Relaxed point defects in Sr2MnTeO6 (P21/c)

Each is one defect in a periodic cell, named by the atoms that it adds and removes. Nearby atoms may have rearranged, and its site needn't be the most stable one. Unless it was free, the lattice is the bulk crystal's, which may come from another functional.

One O vacancy (Mn8O47Sr16Te8), relaxed in r2SCAN+U:
79
Lattice="5.6874 5.6906 -8.0321 11.3748 0 -16.0641 -5.7218 -5.6906 -8.0309" pbc="T T T"
Te 11.292 0.011 -28.264
O 9.742 -1.243 -27.881
Sr 8.554 0.173 -26.159
O 8.057 -2.997 -25.969
O 13.924 2.908 -25.988
O 9.645 -1.348 -24.422
O 9.949 1.652 -24.377
Mn 11.307 -0.002 -24.155
O 15.418 4.387 -24.211
Te 8.468 -2.854 -24.093
Te 14.204 2.856 -24.084
O 6.98 -1.644 -23.837
Sr 5.635 -2.853 -22.058
Sr 8.478 -0.11 -22.112
Sr 11.369 2.709 -22.107
O 5.301 0.018 -21.984
O 11.018 0.053 -22.014
O 6.834 -1.507 -20.318
O 7.148 1.174 -20.336
O 12.505 4.17 -20.346
Mn 8.511 -2.835 -20.11
Te 5.647 -0.007 -20.068
Te 11.35 0 -20.104
Mn 8.496 2.829 -20.082
Mn 14.178 2.832 -20.047
O 4.385 -4.106 -19.847
O 4.148 -1.192 -19.831
O 9.847 -1.178 -19.843
O 10.186 1.514 -19.842
O 5.99 -0.071 -18.168
Sr 5.653 -2.78 -18.115
Sr 2.841 0.107 -18.083
Sr 8.511 0.078 -18.057
Sr 11.282 2.993 -18.071
O 8.215 2.69 -17.958
O 2.396 -2.817 -17.936
O 9.682 4.347 -16.362
O 3.978 -1.328 -16.293
O 4.275 1.639 -16.324
O 10.04 1.634 -16.182
Mn 5.642 0.005 -16.074
Te 8.504 2.84 -16.062
Te 2.781 -2.821 -16.048
O 1.582 -4.316 -15.794
O 7.033 -1.622 -15.785
O 7.328 1.334 -15.769
O 1.287 -1.601 -15.712
O 3.167 -2.817 -14.159
O 8.805 2.984 -14.168
Sr 5.699 2.725 -14.083
Sr -0.019 -3.045 -14.026
Sr 8.402 -0.168 -14.024
Sr 2.826 -0.129 -14.001
O 5.339 0.062 -13.95
O 1.179 -1.571 -12.269
O 7.16 1.195 -12.292
O 1.518 1.251 -12.261
O 6.826 4.175 -12.315
Te 5.66 0.003 -12.04
Mn 8.496 2.872 -12.043
O -1.215 -4.186 -11.795
O 4.153 -1.181 -11.792
O 4.486 1.514 -11.796
O 0.211 -0.017 -10.258
Sr -0.06 -2.665 -10.095
O 6.03 -0.052 -10.147
Sr 2.757 0.141 -10.096
Sr 5.616 2.96 -10.053
O 4.311 1.647 -8.28
Mn 5.668 0.002 -8.057
O 1.302 -1.646 -7.879
O 1.607 1.355 -7.872
O -4.107 -4.354 -7.651
O -2.501 -2.736 -6.148
Sr 2.787 -0.092 -6.066
O 3.13 2.822 -6.119
O 1.482 1.176 -4.283
O 0.323 -0.063 -2.128
Mn 0.028 0.019 -0.088
